Relaxed structures from a DFT study of the Σ61 (650)[001] symmetric tilt grain boundary in fcc Al

They can include metastable forms and reference structures, such as a clean host or a free molecule. Learned potentials proposed many of the starting structures, and made any amorphous part.

One form of the boundary (Al108), relaxed in r2SCAN:
108
Lattice="3.9947 0 0 1.9973 15.5996 0 0 0 28.1034" pbc="T T T"
Al 4.993 14.957 0.168
Al 2.996 2.14 0.638
Al 2.996 4.967 0.895
Al 2.996 7.8 1.003
Al 2.996 10.633 1.111
Al 2.996 13.459 1.369
Al 0.999 0.642 1.838
Al 0.999 3.431 2.204
Al 0.999 6.244 2.365
Al 4.993 9.085 2.446
Al 4.993 11.93 2.605
Al 4.993 14.762 3.033
Al 2.996 1.922 3.493
Al 2.996 4.699 3.732
Al 2.996 7.532 3.808
Al 2.996 10.376 3.89
Al 2.996 13.241 4.122
Al 0.999 0.427 4.743
Al 0.999 3.159 5.113
Al 0.999 5.995 5.197
Al 4.993 8.841 5.235
Al 4.993 11.691 5.335
Al 4.993 14.559 5.909
Al 2.996 1.61 6.538
Al 2.996 4.473 6.601
Al 2.996 7.337 6.623
Al 2.996 10.162 6.645
Al 2.996 12.985 6.757
Al 0.999 2.965 8.029
Al 0.999 5.875 8.029
Al 4.993 8.732 8.029
Al 4.993 11.556 8.029
Al 2.996 15.583 8.029
Al 2.996 12.985 9.301
Al 2.996 7.337 9.435
Al 2.996 10.162 9.413
Al 2.996 1.61 9.52
Al 2.996 4.473 9.457
Al 4.993 14.559 10.149
Al 4.993 11.691 10.723
Al 4.993 8.841 10.824
Al 0.999 3.159 10.945
Al 0.999 5.995 10.861
Al 0.999 0.427 11.315
Al 2.996 13.241 11.936
Al 2.996 7.532 12.25
Al 2.996 10.376 12.168
Al 2.996 4.699 12.326
Al 2.996 1.922 12.565
Al 4.993 14.762 13.025
Al 4.993 11.93 13.453
Al 4.993 9.085 13.612
Al 0.999 6.244 13.693
Al 0.999 3.431 13.854
Al 0.999 0.642 14.22
Al 2.996 13.459 14.689
Al 2.996 10.633 14.947
Al 2.996 7.8 15.055
Al 2.996 4.967 15.163
Al 2.996 2.14 15.421
Al 4.993 14.957 15.89
Al 4.993 12.169 16.255
Al 4.993 9.356 16.417
Al 0.999 6.515 16.498
Al 0.999 3.669 16.657
Al 0.999 0.837 17.085
Al 2.996 13.678 17.545
Al 2.996 10.901 17.784
Al 2.996 5.223 17.941
Al 2.996 8.068 17.86
Al 2.996 2.359 18.174
Al 4.993 15.173 18.795
Al 4.993 9.604 19.249
Al 4.993 12.441 19.165
Al 0.999 6.759 19.286
Al 0.999 3.909 19.386
Al 0.999 1.041 19.96
Al 2.996 13.99 20.59
Al 2.996 5.438 20.697
Al 2.996 8.262 20.675
Al 2.996 11.127 20.653
Al 2.996 2.614 20.808
Al 2.996 0.017 22.081
Al 0.999 4.044 22.081
Al 0.999 6.868 22.081
Al 4.993 9.725 22.081
Al 4.993 12.635 22.081
Al 2.996 2.614 23.353
Al 2.996 5.438 23.465
Al 2.996 8.262 23.487
Al 2.996 11.127 23.509
Al 2.996 13.99 23.572
Al 0.999 1.041 24.201
Al 0.999 3.909 24.775
Al 0.999 6.759 24.875
Al 4.993 9.604 24.913
Al 4.993 12.441 24.997
Al 4.993 15.173 25.366
Al 2.996 2.359 25.987
Al 2.996 5.223 26.22
Al 2.996 8.068 26.301
Al 2.996 10.901 26.378
Al 2.996 13.678 26.617
Al 0.999 0.837 27.077
Al 0.999 3.669 27.504
Al 0.999 6.515 27.664
Al 4.993 9.356 27.745
Al 4.993 12.169 27.906

One form of the boundary (Al216), relaxed in r2SCAN:
216
Lattice="7.9893 0 0 -1.9973 15.5996 0 0 0 28.1072" pbc="T T T"
Al 0.997 15.067 0.22
Al 4.995 15.069 0.208
Al 3 2.267 0.775
Al 6.985 2.258 0.784
Al 2.994 5.103 1.015
Al 6.992 5.102 1.015
Al -1 7.932 1.104
Al 2.996 7.934 1.103
Al -1.001 10.764 1.19
Al 2.995 10.761 1.194
Al -0.998 13.562 1.445
Al 2.995 13.572 1.437
Al 1.007 0.748 1.911
Al 4.984 0.75 1.956
Al 0.999 3.56 2.316
Al 4.994 3.564 2.318
Al 1 6.384 2.47
Al 4.993 6.384 2.47
Al 0.997 9.215 2.545
Al 4.994 9.215 2.545
Al 0.998 12.04 2.698
Al 4.992 12.035 2.697
Al 5.002 14.85 3.059
Al 0.99 14.851 3.104
Al 2.995 2.038 3.57
Al 6.992 2.027 3.578
Al 2.999 4.836 3.825
Al 6.992 4.839 3.821
Al 2.997 7.667 3.911
Al 6.991 7.666 3.912
Al -0.997 10.496 3.999
Al 2.994 10.498 4
Al -1.003 13.332 4.24
Al 3.001 13.341 4.231
Al 1.001 0.533 4.795
Al 4.992 0.531 4.807
Al 0.98 3.293 5.164
Al 5.018 3.293 5.164
Al 0.998 6.124 5.288
Al 4.997 6.122 5.289
Al 0.999 8.962 5.346
Al 4.996 8.96 5.347
Al 1 11.809 5.468
Al 4.992 11.789 5.465
Al 0.998 14.633 5.949
Al 4.996 14.627 5.866
Al 2.998 1.792 6.438
Al 6.994 1.679 6.566
Al 3 4.592 6.664
Al 6.994 4.57 6.677
Al 2.996 7.441 6.723
Al 6.995 7.434 6.724
Al -0.998 10.275 6.773
Al 2.996 10.275 6.772
Al -1.009 13.121 6.936
Al 3.009 13.123 6.932
Al 4.653 0.146 7.991
Al 1.336 0.152 7.982
Al 1.033 3.046 8.06
Al 4.965 3.04 8.058
Al 1.004 5.935 8.119
Al 4.994 5.933 8.117
Al 1.001 8.804 8.138
Al 4.995 8.793 8.139
Al 4.994 11.648 8.194
Al 1 11.663 8.182
Al 4.996 14.601 8.659
Al 6.991 1.657 9.427
Al 3 4.479 9.54
Al 6.995 4.479 9.529
Al 2.999 7.346 9.534
Al 6.994 7.346 9.535
Al -0.998 10.188 9.535
Al 2.997 10.188 9.534
Al -0.998 13.051 9.537
Al 2.997 13.051 9.532
Al 2.997 1.657 9.642
Al 1.001 14.601 10.409
Al 4.999 5.935 10.949
Al 1 8.793 10.93
Al 4.996 8.804 10.931
Al 0.999 11.648 10.875
Al 4.995 11.663 10.886
Al 0.971 3.04 11.01
Al 5.027 3.046 11.009
Al 0.999 5.933 10.951
Al 0.658 0.146 11.078
Al 5.33 0.152 11.086
Al -0.986 13.123 12.136
Al 2.985 13.121 12.133
Al 3.001 7.434 12.344
Al 6.991 7.441 12.345
Al -0.998 10.275 12.296
Al 2.997 10.275 12.296
Al 3 4.57 12.391
Al 6.994 4.592 12.404
Al 3 1.679 12.502
Al 6.993 1.792 12.631
Al 4.992 14.633 13.119
Al 1.001 14.627 13.202
Al 0.998 11.789 13.603
Al 4.995 11.809 13.6
Al 1.001 8.96 13.722
Al 4.993 8.962 13.723
Al 1.003 6.122 13.779
Al 4.993 6.124 13.78
Al 1.023 3.293 13.905
Al 4.974 3.293 13.904
Al 0.997 0.531 14.261
Al 4.995 0.533 14.273
Al -0.993 13.341 14.838
Al 2.992 13.332 14.829
Al -1 10.498 15.069
Al 2.998 10.496 15.069
Al 2.997 4.839 15.247
Al 6.993 4.836 15.244
Al 2.996 7.666 15.157
Al 6.992 7.667 15.158
Al 2.997 2.027 15.491
Al 6.99 2.038 15.498
Al 1.008 14.85 16.01
Al 4.985 14.851 15.964
Al 0.998 12.035 16.371
Al 4.992 12.04 16.37
Al 0.999 9.215 16.523
Al 4.992 9.215 16.524
Al 0.998 6.384 16.599
Al 4.995 6.384 16.599
Al 1 3.564 16.751
Al 4.994 3.56 16.752
Al 0.989 0.75 17.112
Al 5.002 0.748 17.158
Al -1 13.572 17.631
Al 2.997 13.562 17.624
Al -1 10.761 17.875
Al 2.993 10.764 17.879
Al -0.999 7.934 17.965
Al 2.995 7.932 17.964
Al 2.998 5.102 18.053
Al 6.989 5.103 18.053
Al 2.991 2.258 18.284
Al 6.995 2.267 18.293
Al 4.991 15.067 18.849
Al 1 15.069 18.861
Al 0.974 12.306 19.217
Al 5.012 12.307 19.218
Al 0.995 9.477 19.343
Al 4.994 9.476 19.342
Al 0.996 6.64 19.4
Al 4.993 6.637 19.399
Al 1 3.811 19.519
Al 4.992 3.791 19.522
Al 0.996 0.973 19.92
Al 4.994 0.966 20.003
Al 2.994 13.808 20.491
Al -1.003 13.921 20.62
Al -1.002 11.029 20.731
Al 2.992 11.007 20.718
Al 2.996 5.324 20.826
Al 6.99 5.325 20.826
Al -1.003 8.166 20.778
Al 2.996 8.159 20.777
Al 2.983 2.477 20.986
Al 7.001 2.478 20.99
Al 4.656 15.448 22.036
Al 1.339 15.454 22.044
Al 1.027 12.559 22.112
Al 4.959 12.554 22.113
Al 4.992 3.936 22.236
Al 0.998 3.952 22.247
Al 0.997 6.807 22.192
Al 4.991 6.795 22.191
Al 0.998 9.666 22.171
Al 4.988 9.664 22.173
Al 0.996 0.999 22.713
Al -0.999 13.943 23.481
Al 2.995 2.549 23.585
Al 6.99 2.549 23.59
Al 2.995 5.411 23.587
Al 6.99 5.411 23.588
Al -1.002 8.253 23.588
Al 2.993 8.253 23.588
Al -1.003 11.121 23.582
Al 2.992 11.121 23.593
Al 2.995 13.943 23.695
Al 4.991 0.999 24.463
Al 0.997 3.936 24.94
Al 4.993 3.952 24.929
Al 0.996 6.795 24.984
Al 4.992 6.807 24.984
Al 0.993 9.664 25.003
Al 4.993 9.666 25.005
Al 0.965 12.554 25.063
Al 5.021 12.559 25.064
Al 0.662 15.448 25.14
Al 5.334 15.454 25.131
Al 3.007 2.478 26.186
Al 6.977 2.477 26.19
Al 2.995 5.325 26.349
Al 6.99 5.324 26.35
Al -0.999 8.159 26.399
Al 2.991 8.166 26.398
Al 2.992 11.029 26.445
Al -1.002 11.007 26.458
Al 2.992 13.921 26.556
Al -1.001 13.808 26.684
Al 1 0.966 27.173
Al 4.991 0.973 27.256
Al 0.997 3.791 27.654
Al 4.994 3.811 27.657
Al 0.999 6.637 27.776
Al 4.991 6.64 27.775
Al 0.999 9.476 27.834
Al 4.989 9.477 27.833
Al 1.018 12.307 27.958
Al 4.969 12.306 27.958

One form of the boundary (Al216), relaxed in r2SCAN:
216
Lattice="7.9893 0 0 -1.9973 15.5996 0 0 0 28.105" pbc="T T T"
Al -0.999 15.068 0.206
Al 2.996 15.068 0.217
Al 1.003 2.26 0.783
Al 4.988 2.266 0.773
Al 0.998 5.102 1.013
Al 4.995 5.103 1.014
Al 0.999 7.933 1.102
Al 4.992 7.934 1.102
Al 0.997 10.76 1.192
Al 4.991 10.766 1.188
Al 1 13.572 1.435
Al 4.991 13.563 1.443
Al 6.982 0.748 1.908
Al 3.005 0.75 1.954
Al 2.997 3.563 2.316
Al 6.992 3.561 2.315
Al 2.997 6.384 2.468
Al 6.99 6.385 2.468
Al -1 9.216 2.543
Al 2.996 9.215 2.543
Al -1 12.036 2.695
Al 2.995 12.039 2.696
Al -1.007 14.85 3.057
Al 3.004 14.851 3.103
Al 0.998 2.028 3.576
Al 4.995 2.036 3.568
Al 1 4.839 3.819
Al 4.995 4.834 3.823
Al 0.999 7.667 3.909
Al 4.995 7.665 3.909
Al 0.999 10.497 3.997
Al 4.992 10.497 3.997
Al 0.994 13.34 4.228
Al 4.998 13.333 4.238
Al 2.997 0.532 4.805
Al 6.99 0.532 4.794
Al 2.977 3.293 5.161
Al 7.015 3.292 5.163
Al 2.996 6.123 5.286
Al 6.994 6.122 5.287
Al -0.997 8.959 5.344
Al 2.996 8.963 5.343
Al -0.998 11.788 5.463
Al 2.995 11.808 5.466
Al -1 14.625 5.866
Al 2.996 14.634 5.946
Al 4.995 1.792 6.437
Al 1 1.678 6.564
Al 1.002 4.57 6.675
Al 4.997 4.592 6.663
Al 1.003 7.433 6.722
Al 4.994 7.44 6.721
Al 0.999 10.274 6.77
Al 4.993 10.275 6.77
Al 0.987 13.121 6.929
Al 5.004 13.121 6.934
Al 3.333 0.148 7.987
Al 6.658 0.15 7.978
Al 3.03 3.043 8.057
Al 6.965 3.043 8.057
Al 3.002 5.934 8.116
Al 6.992 5.933 8.116
Al -0.997 8.792 8.136
Al 2.998 8.803 8.136
Al -0.999 11.646 8.191
Al 2.997 11.662 8.179
Al -0.999 14.599 8.661
Al 1.003 1.655 9.426
Al 1.003 4.478 9.526
Al 4.998 4.478 9.538
Al 1.002 7.345 9.531
Al 4.996 7.345 9.532
Al 0.999 10.187 9.532
Al 4.994 10.187 9.532
Al 0.999 13.049 9.53
Al 4.994 13.049 9.534
Al 4.998 1.655 9.637
Al 2.996 14.599 10.402
Al 2.997 5.933 10.947
Al 6.996 5.934 10.948
Al -0.997 8.803 10.928
Al 2.997 8.792 10.928
Al 2.996 11.646 10.872
Al -0.998 11.662 10.884
Al 2.97 3.043 11.006
Al 7.025 3.043 11.007
Al 2.663 0.15 11.086
Al 7.328 0.148 11.076
Al 1.01 13.121 12.129
Al 4.982 13.121 12.134
Al 0.999 7.44 12.342
Al 4.998 7.433 12.342
Al 0.998 10.275 12.294
Al 4.994 10.274 12.294
Al 1.002 4.592 12.401
Al 4.997 4.57 12.389
Al 4.994 1.678 12.499
Al 1 1.792 12.626
Al -0.998 14.634 13.117
Al 2.994 14.625 13.197
Al -1 11.808 13.598
Al 2.997 11.788 13.601
Al -0.999 8.963 13.721
Al 2.998 8.959 13.719
Al 2.999 6.122 13.776
Al 6.991 6.123 13.778
Al 3.02 3.292 13.9
Al 6.972 3.293 13.902
Al 2.996 0.532 14.269
Al 6.991 0.532 14.259
Al 1.004 13.333 14.825
Al 4.989 13.34 14.835
Al 0.997 10.497 15.067
Al 4.994 10.497 15.066
Al 1.001 4.834 15.241
Al 4.995 4.839 15.244
Al 1 7.665 15.154
Al 4.993 7.667 15.154
Al 1.001 2.036 15.495
Al 4.992 2.028 15.487
Al 2.987 14.85 16.006
Al -0.99 14.851 15.961
Al -1 12.039 16.367
Al 2.995 12.036 16.369
Al -0.998 9.215 16.521
Al 2.995 9.216 16.52
Al 2.996 6.385 16.595
Al 6.992 6.384 16.595
Al 2.997 3.561 16.749
Al 6.992 3.563 16.747
Al 6.999 0.75 17.11
Al 2.988 0.748 17.155
Al 0.997 13.563 17.62
Al 4.994 13.572 17.629
Al 0.997 10.766 17.875
Al 4.992 10.76 17.872
Al 1 5.103 18.049
Al 4.993 5.102 18.05
Al 0.997 7.934 17.961
Al 4.993 7.933 17.962
Al 0.994 2.266 18.291
Al 4.998 2.26 18.28
Al -0.998 15.068 18.847
Al 2.995 15.068 18.857
Al -1.023 12.307 19.216
Al 3.015 12.307 19.213
Al -1.002 9.478 19.34
Al 2.996 9.476 19.338
Al 2.996 6.637 19.395
Al 6.989 6.641 19.397
Al 2.997 3.791 19.518
Al 6.99 3.812 19.515
Al 6.992 0.974 19.919
Al 2.996 0.966 19.999
Al 0.997 13.808 20.49
Al 4.992 13.922 20.617
Al 0.995 11.008 20.715
Al 4.99 11.03 20.727
Al 0.999 5.325 20.822
Al 4.993 5.326 20.822
Al 0.998 8.16 20.774
Al 4.989 8.166 20.774
Al 0.987 2.479 20.987
Al 5.005 2.479 20.982
Al -0.666 15.45 22.03
Al 2.659 15.451 22.04
Al -0.973 12.557 22.11
Al 2.962 12.556 22.109
Al 2.995 3.938 22.232
Al 6.991 3.953 22.243
Al 2.994 6.797 22.188
Al 6.989 6.808 22.188
Al -1 9.667 22.168
Al 2.99 9.665 22.168
Al 6.991 1 22.713
Al 4.988 13.944 23.478
Al 0.998 2.551 23.586
Al 4.993 2.551 23.582
Al 0.998 5.412 23.584
Al 4.993 5.412 23.584
Al 0.996 8.254 23.584
Al 4.99 8.254 23.584
Al 0.994 11.121 23.59
Al 4.989 11.121 23.578
Al 0.994 13.944 23.69
Al 2.996 1 24.455
Al 6.99 3.938 24.937
Al 2.996 3.953 24.925
Al 2.995 6.808 24.98
Al 6.989 6.797 24.98
Al -1.004 9.665 25
Al 2.995 9.667 25
Al -1.033 12.556 25.059
Al 3.022 12.557 25.058
Al -1.336 15.451 25.128
Al 3.329 15.45 25.138
Al 1.01 2.479 26.186
Al 4.982 2.479 26.182
Al 0.998 5.326 26.346
Al 4.994 5.325 26.346
Al 0.994 8.166 26.394
Al 4.993 8.16 26.395
Al 0.995 11.03 26.441
Al 4.99 11.008 26.453
Al 0.998 13.922 26.552
Al 4.992 13.808 26.679
Al 2.998 0.974 27.249
Al 6.99 0.966 27.169
Al 2.995 3.812 27.653
Al 6.992 3.791 27.65
Al 2.994 6.641 27.771
Al 6.991 6.637 27.773
Al -0.999 9.476 27.83
Al 2.993 9.478 27.828
Al -0.98 12.307 27.955
Al 2.972 12.307 27.953

One form of the boundary (Al104), relaxed in r2SCAN:
104
Lattice="3.9947 0 0 1.9973 15.5996 0 0 0 27.1746" pbc="T T T"
Al 2.996 14.98 0.214
Al 0.999 2.119 0.51
Al 0.999 4.91 0.829
Al 0.999 7.8 1.024
Al 4.993 10.689 1.218
Al 4.993 13.481 1.537
Al 2.996 0.62 1.834
Al 2.996 3.373 2.1
Al 2.996 6.218 2.304
Al 2.996 9.116 2.465
Al 2.996 11.979 2.807
Al 2.996 14.722 3.174
Al 0.999 1.851 3.443
Al 0.999 4.657 3.607
Al 0.999 7.528 3.731
Al 4.993 10.438 3.937
Al 4.993 13.225 4.483
Al 2.996 0.326 4.843
Al 2.996 3.126 4.964
Al 2.996 5.973 5.047
Al 2.996 8.852 5.149
Al 2.996 11.743 5.685
Al 2.996 14.381 6.309
Al 0.999 1.615 6.37
Al 0.999 4.463 6.413
Al 0.999 7.303 6.448
Al 4.993 10.156 6.55
Al 2.996 0.117 7.817
Al 2.996 3.005 7.817
Al 2.996 5.858 7.817
Al 2.996 8.705 7.817
Al 4.993 12.754 7.817
Al 4.993 10.156 9.085
Al 0.999 4.463 9.222
Al 0.999 7.303 9.187
Al 0.999 1.615 9.265
Al 2.996 14.381 9.326
Al 2.996 11.743 9.95
Al 2.996 8.852 10.486
Al 2.996 5.973 10.588
Al 2.996 3.126 10.671
Al 2.996 0.326 10.792
Al 4.993 13.225 11.152
Al 4.993 10.438 11.698
Al 0.999 7.528 11.904
Al 0.999 4.657 12.027
Al 0.999 1.851 12.192
Al 2.996 14.722 12.46
Al 2.996 11.979 12.828
Al 2.996 9.116 13.17
Al 2.996 6.218 13.331
Al 2.996 3.373 13.535
Al 2.996 0.62 13.801
Al 4.993 13.481 14.097
Al 4.993 10.689 14.416
Al 0.999 7.8 14.611
Al 0.999 4.91 14.806
Al 0.999 2.119 15.125
Al 2.996 14.98 15.421
Al 2.996 12.226 15.688
Al 2.996 9.381 15.891
Al 2.996 6.484 16.052
Al 2.996 3.62 16.394
Al 2.996 0.877 16.762
Al 4.993 13.748 17.03
Al 4.993 10.942 17.195
Al 4.993 8.072 17.318
Al 0.999 5.161 17.524
Al 0.999 2.375 18.07
Al 2.996 15.273 18.43
Al 2.996 9.627 18.634
Al 2.996 12.474 18.551
Al 2.996 6.748 18.736
Al 2.996 3.856 19.272
Al 2.996 1.218 19.896
Al 4.993 8.296 20.035
Al 4.993 11.137 20
Al 4.993 13.984 19.957
Al 0.999 5.444 20.137
Al 0.999 2.846 21.405
Al 2.996 6.895 21.405
Al 2.996 9.741 21.405
Al 2.996 12.594 21.405
Al 2.996 15.483 21.405
Al 0.999 5.444 22.673
Al 4.993 8.296 22.774
Al 4.993 11.137 22.809
Al 2.996 1.218 22.913
Al 4.993 13.984 22.852
Al 2.996 3.856 23.538
Al 2.996 6.748 24.074
Al 2.996 9.627 24.175
Al 2.996 12.474 24.258
Al 2.996 15.273 24.379
Al 0.999 2.375 24.739
Al 0.999 5.161 25.285
Al 4.993 8.072 25.491
Al 4.993 10.942 25.615
Al 4.993 13.748 25.779
Al 2.996 0.877 26.048
Al 2.996 3.62 26.415
Al 2.996 6.484 26.757
Al 2.996 9.381 26.918
Al 2.996 12.226 27.122

One form of the boundary (Al210), relaxed in r2SCAN:
210
Lattice="7.9893 0 0 -1.9973 15.5996 0 0 0 27.3816" pbc="T T T"
Al 0.986 13.483 0
Al 2.998 0.628 0.353
Al 6.99 0.619 0.367
Al 2.995 3.383 0.689
Al 6.992 3.383 0.654
Al 2.996 6.226 0.844
Al 6.991 6.228 0.847
Al -0.998 9.104 0.962
Al 2.996 9.109 0.966
Al 2.997 11.965 1.149
Al -0.998 11.973 1.266
Al -0.995 14.744 1.648
Al 2.995 14.715 1.658
Al 0.998 1.859 2.001
Al 4.996 1.859 1.988
Al 0.996 4.671 2.171
Al 4.997 4.67 2.17
Al 0.995 7.539 2.268
Al 4.997 7.539 2.268
Al 0.981 10.421 2.412
Al 5.013 10.42 2.412
Al 0.979 13.242 2.908
Al 5.016 13.244 2.903
Al 3.038 0.337 3.364
Al 6.953 0.335 3.367
Al 3.002 3.135 3.535
Al 6.987 3.137 3.526
Al 2.998 5.989 3.607
Al 6.991 5.998 3.607
Al 2.997 8.842 3.672
Al -0.997 8.887 3.688
Al 2.999 11.685 3.801
Al -0.997 11.762 4.134
Al -0.996 14.471 4.629
Al 2.999 14.273 4.849
Al 0.999 1.626 4.923
Al 4.996 1.578 4.944
Al 0.998 4.489 4.979
Al 4.997 4.477 4.979
Al 0.995 7.356 5.007
Al 4.999 7.354 5.008
Al 1.021 10.244 5.081
Al 4.975 10.241 5.081
Al 2.974 0.076 6.379
Al 7.018 0.073 6.379
Al 2.999 3.004 6.379
Al 6.991 3.005 6.379
Al 2.998 5.892 6.379
Al 6.992 5.903 6.379
Al -0.997 8.805 6.379
Al 2.997 8.76 6.379
Al 2.999 11.786 6.379
Al 0.485 12.831 6.379
Al 5.516 12.83 6.379
Al 1.021 10.244 7.678
Al 4.975 10.241 7.677
Al 0.999 1.626 7.835
Al 4.996 1.578 7.815
Al 0.998 4.489 7.78
Al 4.997 4.477 7.78
Al 0.995 7.356 7.752
Al 4.999 7.354 7.751
Al 2.999 14.273 7.91
Al -0.996 14.471 8.13
Al -0.997 11.762 8.624
Al 2.999 11.685 8.957
Al 2.997 8.842 9.087
Al -0.997 8.887 9.071
Al 3.002 3.135 9.224
Al 6.987 3.137 9.233
Al 2.998 5.989 9.152
Al 6.991 5.998 9.151
Al 3.038 0.337 9.395
Al 6.953 0.335 9.392
Al 0.979 13.242 9.851
Al 5.016 13.244 9.856
Al 0.981 10.421 10.347
Al 5.013 10.42 10.346
Al 0.995 7.539 10.49
Al 4.997 7.539 10.49
Al 0.996 4.671 10.588
Al 4.997 4.67 10.589
Al 0.998 1.859 10.758
Al 4.996 1.859 10.771
Al -0.995 14.744 11.111
Al 2.995 14.715 11.1
Al -0.998 11.973 11.493
Al 2.997 11.965 11.61
Al -0.998 9.104 11.796
Al 2.996 9.109 11.793
Al 2.996 6.226 11.915
Al 6.991 6.228 11.911
Al 2.995 3.383 12.07
Al 6.992 3.383 12.105
Al 2.998 0.628 12.406
Al 6.99 0.619 12.392
Al 0.986 13.483 12.759
Al 5.006 13.482 12.762
Al 0.99 10.675 13.078
Al 5.002 10.674 13.077
Al 1.001 7.8 13.226
Al 4.991 7.8 13.224
Al 0.99 4.926 13.372
Al 5.002 4.925 13.372
Al 0.986 2.118 13.687
Al 5.006 2.117 13.691
Al 2.994 14.972 14.044
Al -0.998 14.981 14.058
Al -1 12.217 14.345
Al 2.997 12.217 14.38
Al -0.999 9.372 14.538
Al 2.996 9.373 14.535
Al 2.996 6.491 14.657
Al 6.99 6.496 14.653
Al 2.995 3.634 14.839
Al 6.99 3.627 14.957
Al 2.997 0.885 15.349
Al 6.987 0.855 15.339
Al 0.996 13.74 15.679
Al 4.994 13.741 15.691
Al 0.995 10.929 15.861
Al 4.996 10.929 15.862
Al 0.994 8.061 15.959
Al 4.997 8.061 15.959
Al 0.979 5.18 16.103
Al 5.011 5.178 16.103
Al 0.976 2.356 16.594
Al 5.013 2.358 16.598
Al -0.961 15.265 17.057
Al 2.954 15.262 17.055
Al -0.995 12.462 17.217
Al 2.99 12.465 17.226
Al -0.999 9.602 17.298
Al 2.994 9.61 17.298
Al 6.989 6.713 17.379
Al 2.995 6.758 17.363
Al 2.993 3.915 17.492
Al 6.989 3.838 17.825
Al 6.988 1.129 18.319
Al 2.993 1.327 18.539
Al 0.996 14.022 18.635
Al 4.993 13.974 18.614
Al 0.993 8.245 18.698
Al 4.997 8.244 18.698
Al 0.995 11.123 18.67
Al 4.994 11.111 18.67
Al 1.017 5.359 18.772
Al 4.971 5.356 18.772
Al 0.476 2.77 20.07
Al 5.507 2.768 20.07
Al 2.993 3.813 20.07
Al 2.995 6.84 20.07
Al 6.989 6.795 20.07
Al -1 9.697 20.07
Al 2.994 9.707 20.07
Al -0.999 12.595 20.07
Al 2.993 12.596 20.07
Al -1.026 15.526 20.07
Al 3.018 15.524 20.07
Al 1.017 5.359 21.368
Al 4.971 5.356 21.368
Al 0.993 8.245 21.442
Al 4.997 8.244 21.442
Al 0.995 11.123 21.47
Al 4.994 11.111 21.471
Al 0.996 14.022 21.506
Al 4.993 13.974 21.526
Al 2.993 1.327 21.601
Al 6.988 1.129 21.821
Al 6.989 3.838 22.315
Al 2.993 3.915 22.648
Al 6.989 6.713 22.761
Al 2.995 6.758 22.777
Al -0.999 9.602 22.842
Al 2.994 9.61 22.842
Al -0.995 12.462 22.924
Al 2.99 12.465 22.914
Al -0.961 15.265 23.083
Al 2.954 15.262 23.086
Al 0.976 2.356 23.547
Al 5.013 2.358 23.542
Al 0.979 5.18 24.037
Al 5.011 5.178 24.037
Al 0.994 8.061 24.181
Al 4.997 8.061 24.181
Al 0.995 10.929 24.28
Al 4.996 10.929 24.278
Al 4.994 13.741 24.449
Al 0.996 13.74 24.461
Al 2.997 0.885 24.791
Al 6.987 0.855 24.802
Al 6.99 3.627 25.184
Al 2.995 3.634 25.301
Al 2.996 6.491 25.484
Al 6.99 6.496 25.487
Al -0.999 9.372 25.602
Al 2.996 9.373 25.605
Al -1 12.217 25.796
Al 2.997 12.217 25.76
Al -0.998 14.981 26.083
Al 2.994 14.972 26.096
Al 5.006 2.117 26.449
Al 0.986 2.118 26.453
Al 0.99 4.926 26.768
Al 5.002 4.925 26.768
Al 1.001 7.8 26.915
Al 4.991 7.8 26.916
Al 0.99 10.675 27.063
Al 5.002 10.674 27.063
Al 5.006 13.482 27.378
